Relaxed structures: Mg2Rh4GaSi

In Mg2Rh4GaSi, every Ga atom was replaced by Al or Zn. Each began in the structure of Mg2Rh4GaSi, and the atoms and the lattice relaxed within its symmetry.

Mg2Rh4GaSi (P4/mmm), relaxed in r2SCAN:
{"group": "P4/mmm", "cell": {"a": 4.235, "c": 6.02}, "sites": [["Ga", "1b", 0, 0, 0.5], ["Mg", "1a", 0, 0, 0], ["Mg", "1d", 0.5, 0.5, 0.5], ["Rh", "4i", 0, 0.5, 0.2422], ["Si", "1c", 0.5, 0.5, 0]]}

Mg2Rh4GaSi (P4/mmm), relaxed in PBEsol:
{"group": "P4/mmm", "cell": {"a": 4.224, "c": 6.005}, "sites": [["Ga", "1b", 0, 0, 0.5], ["Mg", "1a", 0, 0, 0], ["Mg", "1d", 0.5, 0.5, 0.5], ["Rh", "4i", 0, 0.5, 0.2423], ["Si", "1c", 0.5, 0.5, 0]]}

Mg2Rh4ZnSi (P4/mmm), relaxed in PBEsol:
{"group": "P4/mmm", "cell": {"a": 4.218, "c": 6.024}, "sites": [["Mg", "1a", 0, 0, 0], ["Mg", "1d", 0.5, 0.5, 0.5], ["Rh", "4i", 0, 0.5, 0.2395], ["Si", "1c", 0.5, 0.5, 0], ["Zn", "1b", 0, 0, 0.5]]}
